Relaxed crystal structures

FeV2S4 (C2/m), relaxed in r2SCAN:
{"group": "I2/m", "cell": {"a": 6.048, "b": 3.462, "c": 11.116, "beta": 91.61}, "sites": [["Fe", "2a", 0, 0, 0], ["V", "4i", 0.9669, 0, 0.2553], ["S", "4i", 0.3395, 0, 0.3649], ["S", "4i", 0.3348, 0, 0.8829]]}

KBaMnFeS4 (C2), relaxed in r2SCAN:
{"group": "C2", "cell": {"a": 7.088, "b": 11.198, "c": 5.458, "beta": 113.01}, "sites": [["Fe", "2a", 0, 0.998, 0], ["Mn", "2b", 0, 0.0136, 0.5], ["K", "2a", 0, 0.3608, 0], ["Ba", "2b", 0, 0.6444, 0.5], ["S", "4c", 0.2071, 0.1166, 0.8758], ["S", "4c", 0.7964, 0.8947, 0.6383]]}

RbMnFeS3 (C2/m), relaxed in r2SCAN:
{"group": "C2/m", "cell": {"a": 11.418, "b": 9.467, "c": 5.558, "beta": 88.78}, "sites": [["Rb", "4i", 0.6689, 0, 0.247], ["Fe", "4g", 0, 0.1508, 0], ["Mn", "4h", 0, 0.1511, 0.5], ["S", "4i", 0.1127, 0, 0.2322], ["S", "8j", 0.8905, 0.7212, 0.2456]]}

RbMnFeS3 (Ama2), relaxed in r2SCAN:
{"group": "Ama2", "cell": {"a": 5.547, "b": 11.494, "c": 9.397}, "sites": [["Rb", "4b", 0.25, 0.6688, 0], ["Fe", "4a", 0, 0, 0.8581], ["Mn", "4a", 0, 0, 0.1601], ["S", "4b", 0.25, 0.1116, 0.9989], ["S", "4b", 0.25, 0.8946, 0.7309], ["S", "4b", 0.25, 0.8841, 0.2887]]}
